Relaxed structures: Pm-3m BaNbO3(100) on P63/mmc Co(10-10)

3 cells of BaNbO3(100) on 5 of Co(10-10), with [010] along [0001]; the film is strained by +0.6% and −2.1% in the plane and +0.6% along its normal. The learned potential PET-MAD placed the film on the substrate, for up to three pairs of terminations. DFT then relaxed up to 6 Å on each side of the interface, with the rest of the substrate held and the rest of the film rigid, and the same atoms of each slab alone.

The interface (9 Ba, 60 Co, 9 Nb and 27 O atoms), relaxed in r2SCAN+rVV10:
105
Lattice="0 4.0027 0 -12.3313 0 0 0 0 38.4" pbc="T T F"
Co -11.098 3.002 7.417
Co -8.632 3.002 7.417
Co -6.166 3.002 7.417
Co -3.699 3.002 7.417
Co -1.233 3.002 7.417
Co -9.865 1.001 8.129
Co -7.399 1.001 8.129
Co -4.933 1.001 8.129
Co -2.466 1.001 8.129
Co 0 1.001 8.129
Co -9.865 3.002 9.552
Co -7.399 3.002 9.552
Co -4.933 3.002 9.552
Co -2.466 3.002 9.552
Co 0 3.002 9.552
Co -11.098 1.001 10.264
Co -8.632 1.001 10.264
Co -6.166 1.001 10.264
Co -3.699 1.001 10.264
Co -1.233 1.001 10.264
Co -11.098 3.002 11.688
Co -8.632 3.002 11.688
Co -6.166 3.002 11.688
Co -3.699 3.002 11.688
Co -1.233 3.002 11.688
Co -9.865 1.001 12.4
Co -7.399 1.001 12.4
Co -4.933 1.001 12.4
Co -2.466 1.001 12.4
Co 0 1.001 12.4
Co -9.866 3.002 13.82
Co -7.411 3.002 13.817
Co -4.952 3.002 13.815
Co -2.481 3.002 13.809
Co -0.005 3.002 13.812
Co -11.1 1.001 14.54
Co -8.624 1.001 14.548
Co -6.178 1.001 14.543
Co -3.705 1.001 14.54
Co -1.239 1.001 14.511
Co -11.123 3.002 15.945
Co -3.715 3.002 15.935
Co -1.256 3.002 15.934
Co -8.627 3.002 15.984
Co -6.201 3.002 15.967
Co -9.852 1.001 16.659
Co -7.401 1.001 16.719
Co -4.964 1.001 16.659
Co -2.447 1.001 16.667
Co -0.054 1.001 16.655
Co -9.939 3.002 18.063
Co -4.93 3.002 18.051
Co -2.488 3.002 18.09
Co -0.044 3.002 18.107
Co -7.436 3.002 18.194
Co -11.145 1.001 18.619
Co -3.71 1.001 18.637
Co -8.709 1.001 18.814
Co -6.155 1.001 18.828
Co -1.266 1.001 18.867
Nb -9.511 3.002 20.473
Nb -5.468 3.002 20.475
Nb -1.31 3.002 20.552
O -9.486 1.001 20.776
O -5.613 1.001 20.811
O -1.363 1.001 20.851
O -11.611 3.002 20.947
O -3.494 3.002 20.945
O -7.551 3.002 20.979
Ba -11.614 1.001 22.709
Ba -7.537 1.001 22.726
Ba -3.444 1.001 22.707
O -9.605 3.002 22.934
O -5.483 3.002 22.939
O -1.376 3.002 22.879
Nb -9.596 3.002 24.85
Nb -5.486 3.002 24.848
Nb -1.375 3.002 24.835
O -9.602 1.001 24.94
O -5.484 1.001 24.943
O -1.377 1.001 24.905
O -11.657 3.002 24.921
O -7.543 3.002 24.934
O -3.426 3.002 24.92
Ba -11.654 1 26.909
Ba -7.543 1 26.909
Ba -3.433 1 26.909
O -9.597 3.003 26.94
O -5.486 3.003 26.94
O -1.376 3.003 26.94
O -9.596 1.001 28.996
O -5.485 1.001 28.996
O -1.375 1.001 28.996
O -11.652 3.002 29.009
Nb -9.596 3.003 29.001
O -7.541 3.002 29.009
Nb -5.486 3.003 29.001
O -3.431 3.002 29.009
Nb -1.375 3.003 29.001
Ba -11.646 1.002 30.959
Ba -7.535 1.002 30.959
Ba -3.425 1.002 30.959
O -9.598 3.001 31.027
O -5.488 3.001 31.027
O -1.377 3.001 31.027

The strained slab of Pm-3m BaNbO3(100) alone (9 Ba, 9 Nb and 27 O atoms), relaxed in r2SCAN+rVV10:
45
Lattice="0 4.0027 0 -12.3313 0 0 0 0 24" pbc="T T F"
O -9.629 1.002 6.874
O -5.518 1.002 6.874
O -1.408 1.002 6.874
O -11.684 3.003 6.931
O -7.573 3.003 6.931
O -3.463 3.003 6.931
Nb -9.628 3.002 6.988
Nb -5.518 3.002 6.988
Nb -1.408 3.002 6.988
Ba -11.684 1.001 8.869
Ba -7.574 1.001 8.869
Ba -3.463 1.001 8.869
O -9.629 3.002 8.916
O -5.518 3.002 8.916
O -1.408 3.002 8.916
O -9.628 1.001 10.98
O -5.518 1.001 10.98
O -1.408 1.001 10.98
O -11.684 3.002 10.983
Nb -9.629 3.002 10.984
O -7.573 3.002 10.983
Nb -5.518 3.002 10.984
O -3.463 3.002 10.983
Nb -1.408 3.002 10.984
Ba -11.685 1 13.012
Ba -7.574 1 13.012
Ba -3.464 1 13.012
O -9.628 3.003 13.043
O -5.517 3.003 13.043
O -1.407 3.003 13.043
O -9.627 1.001 15.099
O -5.517 1.001 15.099
O -1.406 1.001 15.099
O -11.683 3.002 15.112
Nb -9.627 3.003 15.104
O -7.572 3.002 15.112
Nb -5.517 3.003 15.104
O -3.462 3.002 15.112
Nb -1.407 3.003 15.104
Ba -11.677 1.002 17.062
Ba -7.566 1.002 17.062
Ba -3.456 1.002 17.062
O -9.629 3.001 17.13
O -5.519 3.001 17.13
O -1.408 3.001 17.13

The interface (9 Ba, 60 Co, 9 Nb and 27 O atoms), relaxed in r2SCAN+rVV10:
105
Lattice="0 4.0027 0 -12.3313 0 0 0 0 38.4" pbc="T T F"
Co -11.098 3.002 7.048
Co -8.632 3.002 7.048
Co -6.166 3.002 7.048
Co -3.699 3.002 7.048
Co -1.233 3.002 7.048
Co -9.865 1.001 7.76
Co -7.399 1.001 7.76
Co -4.933 1.001 7.76
Co -2.466 1.001 7.76
Co 0 1.001 7.76
Co -9.865 3.002 9.184
Co -7.399 3.002 9.184
Co -4.933 3.002 9.184
Co -2.466 3.002 9.184
Co 0 3.002 9.184
Co -11.098 1.001 9.896
Co -8.632 1.001 9.896
Co -6.166 1.001 9.896
Co -3.699 1.001 9.896
Co -1.233 1.001 9.896
Co -11.098 3.002 11.319
Co -8.632 3.002 11.319
Co -6.166 3.002 11.319
Co -3.699 3.002 11.319
Co -1.233 3.002 11.319
Co -9.865 1.001 12.031
Co -7.399 1.001 12.031
Co -4.933 1.001 12.031
Co -2.466 1.001 12.031
Co 0 1.001 12.031
Co -9.867 3.002 13.446
Co -7.399 3.002 13.443
Co -4.931 3.002 13.446
Co -2.467 3.002 13.444
Co 0 3.002 13.444
Co -11.102 1.001 14.144
Co -8.627 1.001 14.141
Co -6.171 1.001 14.141
Co -3.696 1.001 14.144
Co -1.233 1.001 14.14
Co -11.1 3.002 15.584
Co -8.629 3.002 15.573
Co -6.17 3.002 15.573
Co -3.698 3.002 15.583
Co -1.234 3.002 15.572
Co -9.851 1.001 16.241
Co -4.947 1.001 16.241
Co -7.4 1.001 16.286
Co -2.442 1.001 16.274
Co -0.026 1.001 16.273
Co -9.86 3.002 17.727
Co -7.4 3.002 17.723
Co -4.938 3.002 17.727
Co -2.452 3.002 17.731
Co -0.015 3.002 17.731
Co -11.095 1.001 18.23
Co -3.703 1.001 18.232
Co -8.655 1.001 18.319
Co -6.144 1.001 18.316
Co -1.233 1.001 18.398
Ba -11.495 3.002 20.99
Ba -7.389 3.002 21.006
Ba -3.284 3.002 20.99
O -9.413 1.001 21.282
O -5.365 1.001 21.282
O -1.224 1.001 21.257
Nb -1.223 1.001 23.147
O -11.498 1.001 23.211
Nb -9.443 1.001 23.163
O -7.389 1.001 23.248
Nb -5.335 1.001 23.163
O -3.28 1.001 23.212
O -9.446 3.002 23.246
O -5.332 3.002 23.246
O -1.224 3.002 23.226
O -1.223 1.001 25.244
Ba -11.503 3.002 25.243
Ba -7.389 3.002 25.248
Ba -3.275 3.002 25.243
O -9.45 1.001 25.256
O -5.328 1.001 25.256
O -11.5 1 27.312
Nb -9.444 1.001 27.306
O -7.389 1 27.312
Nb -5.334 1.001 27.306
O -3.279 1 27.312
Nb -1.224 1.001 27.306
O -9.444 3.002 27.316
O -5.334 3.002 27.316
O -1.224 3.002 27.316
O -9.445 1 29.38
O -5.335 1 29.38
O -1.224 1 29.38
Ba -11.504 3.002 29.413
Ba -7.393 3.002 29.413
Ba -3.283 3.002 29.413
Nb -9.448 1.003 31.325
Nb -5.337 1.003 31.325
Nb -1.227 1.003 31.325
O -11.502 1.002 31.378
O -7.391 1.002 31.378
O -3.281 1.002 31.378
O -9.447 3.001 31.42
O -5.336 3.001 31.42
O -1.226 3.001 31.42

The strained slab of Pm-3m BaNbO3(100) alone (9 Ba, 9 Nb and 27 O atoms), relaxed in r2SCAN+rVV10:
45
Lattice="0 4.0027 0 -12.3313 0 0 0 0 24" pbc="T T F"
O -9.443 1.001 6.923
O -5.333 1.001 6.923
O -1.222 1.001 6.923
Ba -11.495 3.003 6.917
Ba -7.384 3.003 6.917
Ba -3.275 3.004 6.917
O -11.497 1.001 8.9
Nb -9.441 1.001 8.896
O -7.386 1.001 8.9
Nb -5.331 1.001 8.896
O -3.276 1.001 8.9
Nb -1.221 1.001 8.896
O -9.441 3.002 8.902
O -5.331 3.002 8.902
O -1.221 3.002 8.902
O -9.442 1.001 10.945
O -5.331 1.001 10.945
O -1.221 1.001 10.945
Ba -11.497 3.002 11.007
Ba -7.386 3.002 11.007
Ba -3.276 3.002 11.007
O -11.497 1.001 13.02
Nb -9.442 1.001 13.014
O -7.386 1.001 13.02
Nb -5.331 1.001 13.014
O -3.276 1.001 13.02
Nb -1.221 1.001 13.014
O -9.442 3.003 13.024
O -5.331 3.003 13.024
O -1.221 3.003 13.024
O -9.442 1 15.088
O -5.332 1 15.088
O -1.221 1 15.088
Ba -11.501 3.002 15.121
Ba -7.39 3.002 15.121
Ba -3.28 3.002 15.121
Nb -9.445 1.004 17.033
Nb -5.334 1.004 17.033
Nb -1.224 1.004 17.033
O -11.499 1.003 17.087
O -7.388 1.003 17.087
O -3.278 1.003 17.087
O -9.444 3.002 17.128
O -5.333 3.002 17.128
O -1.223 3.002 17.128
